Relaxed crystal structures

K15N16O16ClF32 (P1), relaxed in r2SCANh:
{"group": "P1", "cell": {"a": 13.66, "b": 12.542, "c": 11.968, "alpha": 57.25, "beta": 55.03, "gamma": 89.32}, "sites": [["Cl", "1a", 0.2018, 0.6488, 0.6961], ["K", "1a", 0.9977, 0.9479, 0.1208], ["K", "1a", 0.4668, 0.9152, 0.1568], ["K", "1a", 0.4748, 0.4346, 0.1301], ["K", "1a", 0.0896, 0.7848, 0.424], ["K", "1a", 0.6097, 0.8107, 0.3888], ["K", "1a", 0.6071, 0.3091, 0.3822], ["K", "1a", 0.0908, 0.2964, 0.3996], ["K", "1a", 0.993, 0.8037, 0.8811], ["K", "1a", 0.9906, 0.3184, 0.8772], ["K", "1a", 0.481, 0.8062, 0.8945], ["K", "1a", 0.473, 0.2956, 0.9057], ["K", "1a", 0.8552, 0.93, 0.6421], ["K", "1a", 0.8484, 0.4238, 0.6472], ["K", "1a", 0.3847, 0.9542, 0.6085], ["K", "1a", 0.3833, 0.45, 0.599], ["N", "1a", 0.6329, 0.6401, 0.7254], ["N", "1a", 0.9016, 0.4007, 0.2146], ["N", "1a", 0.1363, 0.1392, 0.7279], ["N", "1a", 0.6262, 0.127, 0.7472], ["N", "1a", 0.8277, 0.5939, 0.817], ["N", "1a", 0.3634, 0.6106, 0.7919], ["N", "1a", 0.3604, 0.1137, 0.785], ["N", "1a", 0.8431, 0.0944, 0.8085], ["N", "1a", 0.3278, 0.0946, 0.3009], ["N", "1a", 0.3085, 0.5883, 0.2985], ["N", "1a", 0.8391, 0.1052, 0.2902], ["N", "1a", 0.8412, 0.615, 0.3056], ["N", "1a", 0.1071, 0.1294, 0.2426], ["N", "1a", 0.104, 0.6302, 0.2347], ["N", "1a", 0.6267, 0.1475, 0.2101], ["N", "1a", 0.6363, 0.6406, 0.2009], ["O", "1a", 0.7246, 0.7115, 0.5828], ["O", "1a", 0.0074, 0.4559, 0.0984], ["O", "1a", 0.2203, 0.2125, 0.5819], ["O", "1a", 0.7171, 0.201, 0.6041], ["O", "1a", 0.7719, 0.5198, 0.9618], ["O", "1a", 0.3087, 0.5367, 0.9361], ["O", "1a", 0.3047, 0.0405, 0.9297], ["O", "1a", 0.7896, 0.0214, 0.9524], ["O", "1a", 0.2434, 0.0206, 0.447], ["O", "1a", 0.2135, 0.5108, 0.4374], ["O", "1a", 0.7487, 0.0346, 0.433], ["O", "1a", 0.7462, 0.5381, 0.4443], ["O", "1a", 0.1649, 0.2041, 0.0969], ["O", "1a", 0.1553, 0.7021, 0.0918], ["O", "1a", 0.6809, 0.2204, 0.0661], ["O", "1a", 0.6904, 0.713, 0.0565], ["F", "1a", 0.6524, 0.6992, 0.835], ["F", "1a", 0.6475, 0.4642, 0.8377], ["F", "1a", 0.1869, 0.7305, 0.7954], ["F", "1a", 0.2169, 0.5646, 0.6062], ["F", "1a", 0.1694, 0.2141, 0.8208], ["F", "1a", 0.1664, 0.9758, 0.8239], ["F", "1a", 0.6443, 0.1854, 0.8581], ["F", "1a", 0.6496, 0.9578, 0.853], ["F", "1a", 0.9577, 0.7604, 0.7142], ["F", "1a", 0.9448, 0.5217, 0.7187], ["F", "1a", 0.495, 0.7826, 0.6793], ["F", "1a", 0.4817, 0.5399, 0.6876], ["F", "1a", 0.4903, 0.2796, 0.6789], ["F", "1a", 0.4886, 0.0478, 0.6829], ["F", "1a", 0.9719, 0.2635, 0.7001], ["F", "1a", 0.9741, 0.0329, 0.7016], ["F", "1a", 0.2966, 0.0289, 0.2058], ["F", "1a", 0.2944, 0.7632, 0.1949], ["F", "1a", 0.817, 0.0457, 0.1841], ["F", "1a", 0.8214, 0.7697, 0.193], ["F", "1a", 0.8294, 0.5294, 0.1723], ["F", "1a", 0.8181, 0.2837, 0.1756], ["F", "1a", 0.3002, 0.5422, 0.1698], ["F", "1a", 0.2963, 0.2617, 0.2034], ["F", "1a", 0.9815, 0.9635, 0.3413], ["F", "1a", 0.9698, 0.6956, 0.3438], ["F", "1a", 0.5009, 0.9791, 0.3175], ["F", "1a", 0.5296, 0.7141, 0.2961], ["F", "1a", 0.4926, 0.4754, 0.316], ["F", "1a", 0.4953, 0.2106, 0.3171], ["F", "1a", 0.9745, 0.4644, 0.3479], ["F", "1a", 0.9777, 0.1904, 0.3424]]}
